Relaxed surfaces of CsSbO3 (R-3)

Miller indices refer to the conventional cell with roughly a = 5.5 Å, c = 23.9 Å. A slab's termination, or an adsorbate's site, needn't be the most stable one. Unless it was free, the lattice is the bulk crystal's, which may come from another functional.

A (0001) slab (6 Cs, 18 O and 6 Sb atoms), relaxed in r2SCAN+rVV10 with the first 12 atoms held:
30
Lattice="5.5273 0 0 -2.7637 4.7868 0 0 0 36.308" pbc="T T F"
Cs 0 0 13.777
Cs 0 3.191 15.361
O 1.622 0.367 16.984
O 4.399 1.221 16.984
O 2.271 3.199 16.984
Sb 2.764 1.596 18.139
Sb 0 0 18.169
O 3.892 0.375 19.324
O 1.142 1.229 19.324
O 3.257 3.183 19.324
Cs 0 3.191 20.947
Cs 2.764 1.596 22.531
Cs 0 0 8.241
O 2.251 0.003 9.887
O 4.399 1.949 9.887
O 1.64 2.836 9.887
Sb 2.764 1.596 11.036
Sb 0 3.191 11.021
O 1.14 1.985 12.177
O -1.615 2.807 12.177
O 0.474 4.782 12.177
O -0.474 1.601 24.131
O 1.615 3.576 24.131
O -1.14 4.397 24.131
Sb 0 0 25.272
Sb 0 3.191 25.287
O 0.512 1.593 26.421
O -1.64 3.547 26.421
O 1.128 4.434 26.421
Cs 2.764 1.596 28.067
